Relaxed surfaces of CuScP2Rb2 (P-4m2)

Miller indices refer to the conventional cell with roughly a = 4.3 Å, c = 8.0 Å. A slab's termination, or an adsorbate's site, needn't be the most stable one. Unless it was free, the lattice is the bulk crystal's, which may come from another functional.

A (001) slab (2 Cu, 4 P, 4 Rb and 2 Sc atoms), relaxed in r2SCAN+rVV10:
12
Lattice="4.3002 0 0 0 4.3002 0 0 0 29.6406" pbc="T T F"
Rb 0 2.15 7.91
P 2.15 0 9.471
Cu 0 0 10.818
Sc 2.15 2.15 10.818
P 0 2.15 12.18
Rb 2.15 0 13.687
Rb 0 2.15 15.953
P 2.15 0 17.461
Cu 0 0 18.822
Sc 2.15 2.15 18.822
P 0 2.15 20.17
Rb 2.15 0 21.73

A (001) slab (3 Cu, 6 P, 6 Rb and 3 Sc atoms), relaxed in r2SCAN+rVV10 with the first 6 atoms held:
18
Lattice="4.3002 0 0 0 4.3002 0 0 0 37.6392" pbc="T T F"
Rb 0 2.15 15.949
P 2.15 0 17.46
Cu 0 0 18.82
Sc 2.15 2.15 18.82
P 0 2.15 20.179
Rb 2.15 0 21.691
Rb 0 2.15 7.91
P 2.15 0 9.471
Cu 0 0 10.818
Sc 2.15 2.15 10.818
P 0 2.15 12.18
Rb 2.15 0 13.687
Rb 0 2.15 23.952
P 2.15 0 25.459
Cu 0 0 26.821
Sc 2.15 2.15 26.821
P 0 2.15 28.168
Rb 2.15 0 29.729
